Relaxed crystal structures

KGaO2 (R-3m), relaxed in r2SCAN:
{"group": "R-3m", "cell": {"a": 3.045, "c": 18.014}, "sites": [["K", "3a", 0, 0, 0], ["Ga", "3b", 0, 0, 0.5], ["O", "6c", 0, 0, 0.2239]]}

NaGaO2 (R-3m), relaxed in HSE06:
{"group": "R-3m", "cell": {"a": 2.977, "c": 16.008}, "sites": [["Na", "3a", 0, 0, 0], ["Ga", "3b", 0, 0, 0.5], ["O", "6c", 0, 0, 0.2323]]}

KInO2 (R-3m), relaxed in HSE06:
{"group": "R-3m", "cell": {"a": 3.308, "c": 18.338}, "sites": [["K", "3a", 0, 0, 0], ["In", "3b", 0, 0, 0.5], ["O", "6c", 0, 0, 0.2281]]}
